Relaxed structures: amorphous Ag15As6Se79

A learned potential made each cell by melting and quenching, and DFT then relaxed it at 0 K.

A cell of the glass, with its volume free (Ag16As6Se82), relaxed in r2SCAN+rVV10:
104
Lattice="14.02 0 0 0 14.02 0 0 0 14.02" pbc="T T T"
Ag 1.209 10.603 0.17
Se 3.173 0.453 0.329
Se 4.902 3.24 0.298
Ag 13.602 13.088 0.252
Se 10.933 13.497 0.515
Se 6.347 12.994 0.604
Se 3.056 8.505 0.736
Se 1.299 1.756 0.776
Se 13.04 4.076 0.754
Se 8.372 9.884 1.121
Se 8.533 2.067 1.254
Se 8.997 4.325 1.373
Ag 2.612 3.727 1.772
Se 6.071 6.481 2.055
Se 11.724 10.791 2.199
Se 14.015 11.508 2.276
Se 11.912 8.495 2.363
Se 7.716 12.717 2.48
Se 12.023 1.805 2.703
Se 12.796 5.47 2.657
Ag 0.174 0.268 2.756
Se 4.92 10.08 2.814
Ag 3.534 7.019 2.935
Ag 5.391 2.882 3.221
Se 4.327 0.522 3.303
Se 7.051 4.85 3.39
Ag 7.746 1.315 3.545
Se 8.293 9.367 3.546
Se 1.196 8.071 3.564
Se 3.084 11.329 3.673
As 10.904 4.268 3.809
Se 10.548 0.508 3.905
Ag 0.826 4.552 3.942
Se 3.389 4.692 4.011
As 6.698 11.062 4.085
As 2.363 1.439 4.37
Se 9.899 6.456 4.52
Se 11.825 7.797 4.653
Se 1.733 9.741 5.007
Se 1.203 13.514 5.077
Ag 4.212 12.856 5.53
Se 4.54 7.49 5.685
Se 11.17 11.17 5.691
Se 13.781 2.856 5.817
Se 6.931 1.15 5.909
Se 11.752 4.006 6.072
Se 10.699 0.757 6.35
Se 9.516 12.736 6.343
Se 3.419 2.26 6.537
Se 8.011 3.153 6.508
Ag 13.291 0.215 6.799
As 6.14 4.674 6.798
Se 4.356 9.461 6.803
Se 2.969 5.925 6.895
Se 7.857 8.286 6.927
As 13.433 6.394 7.355
Se 4.239 0.237 7.698
Se 12.15 10.503 7.686
Ag 1.365 3.171 7.88
Se 7.718 6.143 7.897
Se 11.151 6.849 8
Se 0.564 8.39 8.174
Se 6.35 9.454 8.221
Se 13.968 12.022 8.194
Se 2.476 7.118 8.818
Se 7.283 13.098 8.863
Se 5.804 3.595 9.017
Se 2.548 13.417 9.053
Se 13.999 4.911 9.275
Se 12.651 1.539 9.409
Se 11.863 3.721 9.477
Se 9.191 11.562 9.515
Se 11.218 8.278 9.846
Se 8.888 2.537 10.188
Se 2.599 2.584 10.161
Se 5.121 5.277 10.405
Ag 13.936 10.935 10.561
Se 2.988 10.157 10.676
Se 5.916 12.736 10.704
Se 11.393 12.18 10.947
Se 8.869 6.241 11.034
Se 8.257 10.134 11.004
Se 2.898 4.515 11.271
Se 5.44 0.914 11.411
Se 4.708 8.367 11.354
As 11.208 6.587 11.603
Ag 2.966 0.221 11.683
Se 13.384 1.615 11.744
Se 8.983 0.853 11.762
Se 8.335 4.149 11.9
Se 0.802 7.418 11.937
Se 0.464 13.582 11.916
Se 3.079 11.491 12.531
Se 13.584 9.31 12.564
Ag 7.622 11.752 12.826
Ag 11.117 1.624 13.094
Se 10.671 11.623 13.052
Se 10.939 8.287 13.303
Se 5.159 9.038 13.443
Ag 6.853 1.486 13.468
Se 10.906 4.214 13.615
Se 5.749 5.339 13.91
Se 1.826 6.663 13.924
Se 8.572 7.895 13.962

A cell of the glass, with its volume free (Ag14As6Se77), relaxed in r2SCAN+rVV10:
97
Lattice="13.755 0 0 0 13.755 0 0 0 13.755" pbc="T T T"
As 8.558 4.132 0.046
Se 5.56 9.382 0.37
Se 0.554 5.309 0.608
As 11.133 9.214 0.666
Ag 6.896 11.572 0.763
Se 3.386 2.089 0.855
Se 13.441 3.156 0.933
As 3.601 13.362 1.109
Ag 7.545 7.903 1.341
Se 6.535 4.143 1.47
Se 10.292 4.234 1.661
Se 10.902 12.87 1.659
Se 1.095 13.302 1.721
As 4.332 6.551 1.889
Se 13.002 6.558 2.109
Se 3.282 10.145 2.243
Se 2.382 7.948 2.447
Se 7.112 0.904 2.484
Se 9.578 9.23 2.592
Se 3.487 4.614 3.048
Se 7.91 12.375 3.042
As 8.94 5.774 3.153
Ag 0.056 1.481 3.319
Ag 9.306 2.259 3.262
Se 11.336 0.586 3.433
Se 5.857 7.551 3.457
Se 1.841 11.141 3.858
Se 10.315 7.586 4.1
Se 0.177 6.22 4.239
Se 6.201 11.191 4.201
Se 4.078 0.397 4.436
Se 6.088 1.759 4.419
Se 2.254 1.808 4.825
Se 12.184 4.645 4.803
Ag 6.644 5.457 4.793
Se 8.945 4.315 5.024
Se 12.073 10.964 5.148
Ag 3.823 7.911 5.197
Se 3.151 5.33 5.319
Se 12.971 2.664 5.676
Se 2.981 10.314 5.787
Se 9.12 0.978 6.078
Se 10.025 11.057 6.334
Se 4.967 4.259 6.386
Se 7.281 7.801 6.542
Se 6.418 11.633 6.469
Se 13.585 11.582 6.798
Ag 4.268 13.011 6.817
Se 1.096 9.57 7.136
Se 12.253 6.654 7.152
Se 2.121 0.768 7.276
Se 10.266 13.118 7.431
Se 8.012 2.239 7.738
Se 5.397 8.692 7.713
Se 2.275 6.498 7.922
Ag 0.354 2.91 8.019
Se 9.019 8.339 8.049
Se 5.97 1.168 8.328
Ag 3.981 2.899 8.383
Se 11.014 5.1 8.487
Se 12.449 8.433 8.773
Se 4.436 6.951 8.959
Se 2.028 4.496 9.187
Se 3.857 12.189 9.334
Se 9.252 6.503 9.438
Ag 10.124 1.694 9.469
Ag 2.443 10.035 9.504
Se 12.717 1.309 9.574
Se 2.044 0.034 9.777
Ag 6.319 12.96 10.154
Ag 13.062 4.924 10.34
Se 7.318 3.562 10.574
Se 0.094 11.088 10.721
Se 11.572 11.897 10.665
Se 8.835 13.477 10.694
Se 3.1 1.881 10.762
Se 13.24 7.484 10.752
Se 6.938 10.495 10.84
Se 9.622 3.875 10.891
Se 1.918 7.857 10.871
Se 10.284 9.992 11.06
Se 12.845 2.665 11.533
Se 6.201 5.526 11.511
Se 5.139 9.471 11.793
Se 4.244 4.455 12.251
Se 3.504 12.381 12.723
Se 8.578 0.694 12.822
Ag 1.406 2.23 12.82
Se 0.728 11.027 12.975
Se 5.718 13.323 12.951
Se 8.598 6.581 13.127
Se 1.781 8.52 13.074
Se 9.364 10.346 13.203
Se 10.924 7.047 13.398
Se 0.141 13.585 13.372
Se 10.88 0.518 13.521
As 5.449 2.717 13.51

A cell of the glass, with its volume free (Ag16As6Se81), relaxed in r2SCAN+rVV10:
103
Lattice="14.0296 0 0 0 14.0296 0 0 0 14.0296" pbc="T T T"
Se 13.423 11.421 0.116
Ag 9.414 4.254 0.459
Se 4.693 9.345 0.517
Se 7.066 1.074 0.807
Se 11.011 7.793 0.929
Se 1.476 7.766 1.306
Se 10.815 0.438 1.542
Se 11.94 4.149 1.608
Se 7.673 5.942 1.63
Se 7.71 12.02 1.822
Se 3.589 0.537 1.86
Se 2.872 12.352 1.952
Se 7.554 9.584 2.058
Se 13.824 1.036 2.161
Ag 0.169 12.436 2.5
Se 1.834 1.975 2.689
As 10.909 5.987 2.671
Se 4.405 6.449 2.702
Ag 10.105 2.568 2.865
Se 13.001 10.06 2.929
Se 7.336 1.855 2.999
Se 5.439 3.306 3.125
Se 1.054 9.157 3.228
Se 10.87 12.858 3.23
Se 0.42 5.082 3.276
As 6.376 5.454 3.663
Se 4.188 11.521 3.744
Se 12.791 6.591 4.153
Se 7.027 8.986 4.27
As 9.34 8.277 4.612
Se 3.276 7.046 4.668
Se 12.051 13.945 4.991
Se 1.9 5.165 5.087
Se 0.061 12.639 5.249
Se 8.311 12.686 5.309
Se 10.237 2.921 5.451
Se 10.399 10.358 5.597
Se 2.803 11.228 5.606
Se 7.953 2.921 6.04
Ag 11.394 5.226 6.005
Se 13.626 2.866 6.052
Se 6.303 11.89 6.136
Se 12.197 9.026 6.339
Se 9.27 6.829 6.406
Se 5.677 0.11 6.591
Ag 1.998 13.63 6.642
Ag 3.904 9.066 6.844
Se 1.301 8.399 6.97
Se 5.557 5.415 7.146
Ag 13.939 10.76 7.237
Se 1.259 2.078 7.333
Se 6.028 7.743 7.413
Ag 9.733 12.266 7.496
As 12.48 0.29 7.801
Ag 8.053 0.868 7.787
As 7.729 4.655 7.967
Se 4.006 0.033 8.214
Se 13.098 5.376 8.173
Se 10.606 1.751 8.378
Se 8.491 9.54 8.608
Se 11.995 8.807 8.83
Se 1.143 7.258 8.932
Se 11.956 12.286 8.887
Ag 4.429 2.491 9.052
Se 1.383 11.669 9.166
Se 11.432 6.566 9.342
Se 3.423 10.571 9.336
Se 6.949 11.223 9.323
Se 0.019 1.24 9.455
Se 6.957 2.925 9.493
Se 2.486 4.132 9.566
Se 8.239 13.089 9.688
Ag 4.971 7.168 9.821
Ag 13.586 3.807 10.384
Se 7.386 6.23 10.398
Se 2.87 8.551 10.407
Se 8.694 8.228 10.583
Se 10.573 1.349 10.755
Se 3.876 5.038 11.173
Se 10.878 3.632 11.341
Ag 12.524 13.644 11.337
Se 5.834 0.231 11.524
Se 12.599 9.299 11.528
As 2.444 1.19 11.554
Ag 8.139 4.052 11.724
Se 0.566 11.887 11.835
Se 0.329 6.137 11.894
Se 10.61 10.122 12.334
Se 4.506 1.827 12.653
Se 5.552 12.224 12.725
Se 2.362 13.146 12.757
Se 0.914 2.631 12.893
Se 2.347 5.644 12.946
Ag 12.329 5.055 13.141
Se 5.835 7.882 13.072
Se 10.046 6.544 13.161
Se 8.673 2.065 13.421
Se 7.735 11.767 13.53
Se 11.308 12.147 13.529
Ag 13.335 7.905 13.729
Se 13.253 1.292 13.757
Se 2.439 9.354 13.847
Se 5.957 5.738 14.013

A cell of the glass, with its volume free (Ag14As6Se77), relaxed in r2SCAN+rVV10:
97
Lattice="13.8509 0 0 0 13.8509 0 0 0 13.8509" pbc="T T T"
Se 13.321 11.459 0.031
Se 7.601 8.23 0.234
Se 8.397 1.918 0.39
Se 4.352 3.868 0.357
Se 5.772 5.854 0.398
Ag 13.341 6.241 0.59
Ag 2.274 5.437 0.864
Se 3.509 9.269 1.022
Se 11.505 3.808 1.077
Se 5.868 12.653 1.241
Se 13.414 13.555 1.184
Ag 8.738 10.256 1.341
Se 10.912 6.914 1.637
Se 13.368 9.874 1.746
Se 9.789 2.895 2.263
Se 11.117 9.196 2.281
Se 11.336 13.445 2.346
Se 4.926 0.456 2.577
Se 6.51 5.497 2.685
Se 0.624 5.564 2.877
Se 3.292 8.226 3.079
Se 6.594 2.045 3.161
Se 8.871 12.066 3.169
Se 2.31 11.505 3.562
Se 4.43 5.354 3.718
Se 1.064 7.729 3.725
Se 6.414 9.626 3.798
Se 13.161 1.901 4.2
Se 2.097 13.765 4.183
Se 6.798 11.851 4.379
Se 12.21 13.569 4.528
Se 4.045 3.092 4.565
Se 11.38 3.322 4.735
Se 8.317 8.495 4.689
Ag 0.249 10.596 4.709
Se 7.606 1.049 5.055
Ag 10.234 11.061 5.089
Se 11.613 7.552 5.228
Se 7.962 4.983 5.481
Ag 3.555 10.454 5.676
Se 2.349 4.21 5.836
As 6.85 7.02 5.944
Se 12.168 9.727 6.066
Ag 9.809 1.746 6.283
Se 2.228 13.603 6.534
Ag 0.863 2.225 6.569
Se 3.423 8.01 6.555
Se 4.395 12.673 6.874
Ag 5.909 1.07 6.989
Ag 6.397 3.813 7.092
Se 9.666 12.936 7.086
Se 11.337 6.486 7.265
Ag 12.03 3.242 7.358
Se 3.705 4.837 7.738
Se 13.387 5.392 7.729
Se 12.981 0.729 7.864
Se 7.617 12.419 8.026
Se 7.671 7.872 8.13
Se 1.397 10.376 8.122
Se 4.55 2.779 8.528
As 2.253 8.18 8.524
Se 9.77 2.629 8.823
Se 8.466 4.548 8.812
Se 11.835 11.635 8.832
Se 10.344 9.794 8.989
Se 4.531 9.351 9.253
Se 7.036 0.333 9.479
Se 5.937 7.393 9.648
Ag 4.765 12.926 9.714
As 13.104 2.018 9.829
Se 2.205 13.595 9.826
Se 13.767 10.767 9.951
Se 1.69 2.003 10.167
As 13.323 6.705 10.387
Se 8.843 10.708 10.563
Se 11.267 5.537 10.797
Se 7.657 4.826 11.058
Se 1.062 4.978 11.055
As 10.052 0.206 11.192
Se 4.837 10.663 11.184
Se 12.5 0.254 11.472
Se 6.463 2.874 11.597
Se 10.011 7.363 11.623
Ag 7.002 9.054 11.702
Se 4.292 3.694 11.841
Se 1.583 8.838 12.037
Se 1.816 12.72 12.047
Se 9.701 2.339 12.362
Se 13.278 8.025 12.547
Se 10.33 10.761 12.496
Se 5.364 13.531 12.939
Se 0.392 4.087 13.108
Se 3.233 7.574 13.187
Se 3.109 0.318 13.289
Se 9.531 12.848 13.256
Ag 12.446 2 13.371
As 9.226 6.501 13.744

A cell of the glass, with its volume free (Ag16As6Se81), relaxed in r2SCAN+rVV10:
103
Lattice="13.9655 0 0 0 13.9655 0 0 0 13.9655" pbc="T T T"
Se 12.546 4.304 0.039
Se 6.867 2.974 0.282
Ag 3.605 8.045 0.433
Ag 9.165 4.384 0.838
Se 13.899 13.242 0.908
Ag 2.938 3.544 1.073
Se 10.359 8.004 1.07
Se 10.619 1.802 1.264
Se 2.312 6.067 1.376
Se 2.069 0.123 1.464
Se 6.591 9.684 1.46
Se 5.855 0.365 2.13
Se 3.539 11.497 2.103
Ag 8.447 0.833 2.282
Se 0.592 2.978 2.305
As 13.463 6.745 2.265
Se 10.437 11.116 2.292
Se -0.001 10.557 2.487
Se 7.595 7.943 2.566
Se 4.418 9.376 2.596
Se 4.854 2.708 2.735
Ag 12.835 0.616 2.8
Se 8.136 4.798 3.227
Se 11.245 7.234 3.159
Se 8.888 12.428 3.41
Se 5.144 5.603 3.616
Se 0.642 8.51 3.574
Se 0.002 4.701 3.728
Se 2.892 6.121 3.666
Se 4.924 12.802 3.657
Se 12.297 11.543 3.797
Se 8.773 2.796 4.264
Se 11.126 3.402 4.441
Se 3.792 2.168 4.745
Se 7.888 8.661 4.82
Ag 6.883 11.185 4.789
Se 12.009 1.321 5.093
Ag 9.039 6.254 5.187
Se 1.259 13.057 5.278
Ag 9.671 0.149 5.514
Se 6.975 0.169 5.683
Ag 6.066 7.02 5.743
Se 1.643 10.825 5.731
Se 3.963 10.385 5.826
Se 5.634 2.721 6.115
Se 11.427 6.248 6.184
Se 11.54 8.585 6.277
Se 1.131 7.089 6.421
Se 4.739 4.901 6.975
Se 10.624 11.987 7.059
Se -0.001 3.671 7.211
Ag 3.462 7.524 7.181
Se 1.741 2.03 7.349
Ag 0.027 0.016 7.375
Se 8.272 4.046 7.452
Ag 13.742 9.109 7.531
Se 6.893 11.24 7.572
Se 12.867 11.641 7.609
Se 9.723 8.995 7.823
Se 4.074 13.598 7.803
As 6.541 13.639 7.977
Se 5.699 8.174 8.16
As 4.733 10.366 8.189
Se 9.009 1.975 8.287
Se 11.339 2.744 8.341
Se 0.791 5.602 8.262
Se 9.644 12.771 9.04
Se 10.025 7.064 9.15
Se 4.971 4.523 9.304
As 7.287 5.386 9.293
Se 12.463 0.901 9.355
As 2.295 2.368 9.801
Se 1.124 9.234 9.754
Se 1.773 11.52 9.836
Se 3.586 0.302 10.014
Ag 9.233 10.588 10.431
Se 6.655 11.418 10.666
Se 13.319 6.3 10.833
Ag 12.749 8.934 10.843
Se 0.199 1.748 10.926
Se 10.354 4.294 10.984
Se 8.026 4.03 11.135
Se 3.829 8.099 11.076
Se 10.228 8.296 11.153
Se 12.451 11.587 11.409
Se 6.084 7.651 11.66
Se 9.299 0.742 11.811
As 0.694 12.285 11.863
Se 3.718 10.02 12.556
Se 2.461 2.336 12.651
Se 0.422 5.513 12.725
Se 7.387 0.551 13.032
Se 6.822 11.881 12.952
Se 10.763 5.51 13.086
Se 5.192 4.366 13.329
Se 3.264 0.257 13.415
Se 11.195 0.525 13.374
Se 1.541 10.333 13.401
Se 8.761 10.701 13.476
Ag 0.274 8.005 13.594
Se 11.853 9.206 13.727
Se 5.985 6.606 13.769
Ag 11.319 11.866 13.805

A cell of the glass, with its volume free (Ag14As6Se77), relaxed in r2SCAN+rVV10:
97
Lattice="13.7447 0 0 0 13.7447 0 0 0 13.7447" pbc="T T T"
As 10.817 5.366 0.062
Se 6.892 12.026 0.111
Se 13.118 1.413 0.247
Se 0.437 10.554 0.773
Se 8.831 1.59 0.995
Se 0.71 4.776 0.958
Ag 11.583 11.021 1.094
Se 1.219 2.422 1.159
Se 4.04 11.418 1.498
Se 4.929 1.529 1.573
Se 10.633 8.658 1.622
Se 0.319 8.428 1.778
Ag 6.088 3.929 1.909
Se 12.256 4.84 1.964
Ag 11.415 2.251 2.092
As 7.306 7.122 2.091
Se 3.838 7.203 2.189
Se 2.283 12.771 2.313
Se 11.685 13.354 2.289
Ag 7.147 13.68 2.285
Se 8.525 5.039 2.668
Se 8.718 8.94 2.88
Se 3.997 5.111 3.248
Se 2.078 8.281 3.331
Se 9.711 12.529 3.297
Se 3.611 0.774 3.364
Se 5.024 10.384 3.38
Ag 1.265 2.076 3.852
Se 6.671 11.846 4.147
Se 7.371 1.943 4.238
As 13.644 11.567 4.464
Se 11.031 2.752 4.646
Se 0.657 4.405 4.84
Se 13.318 0.191 4.9
Se 8.158 5.236 4.99
Se 13.006 8.435 5.204
Ag 11.918 5.148 5.355
Se 6.178 7.537 5.357
Se 4.563 5.817 5.528
Se 9.878 6.683 5.636
Se 9.72 13.053 5.585
Se 11.884 10.453 5.738
As 9.259 1.74 5.771
Se 5.782 1.518 5.933
Se 1.744 10.886 5.943
Se 3.273 12.659 5.885
Se 4.618 9.068 6.456
Ag 6.238 12.708 6.562
Se 0.675 0.56 7.02
Se 0.497 7.773 7.099
Ag 5.921 3.767 7.203
As 0.637 3.912 7.168
Se 6.077 10.339 7.67
Se 2.842 4.511 7.784
Se 13.054 5.898 7.869
Ag 9.071 6.091 8.044
Se 12.653 1.644 8.119
Se 3.586 13.42 8.108
Se 6.377 6.101 8.22
Ag 8.11 1.996 8.317
Se 11.313 13.443 8.489
Ag 3.789 2.223 8.61
Se 7.807 13.066 8.622
Se 10.028 3.761 8.904
Se 0.417 11.162 8.907
Se 2.271 9.827 9.543
Ag 4.414 11.385 9.671
Se 6.089 2.551 10.026
Se 9.067 9.755 10.147
Se 2.069 6.613 10.444
Se 9.445 7.47 10.376
Se 1.723 1.209 10.533
Se 6.147 5.862 10.571
Se 11.827 6.99 10.581
Se 5.222 8.165 10.634
Se 6.628 12.537 10.56
Se 12.686 10.685 10.687
Se 10.652 13.663 10.702
As 3.069 4.391 10.825
Se 0.891 3.326 11.04
Se 9.317 4.135 11.101
Se 6.342 0.961 11.719
Se 12.534 12.746 11.843
Se 3.127 12.062 12.011
Ag 1.289 10.025 12.111
Se 11.189 3.425 12.395
Se 2.944 0.53 12.528
Se 1.985 7.473 12.572
Se 9.759 10.015 12.561
Se 4.399 8.515 12.716
Se 12.254 7.125 12.863
Se 3.314 4.45 13.246
Se 9.23 12.151 13.319
Se 7.482 2.961 13.493
Se 5.481 5.403 13.5
Se 7.825 7.078 13.55
Ag 6.93 9.471 13.635
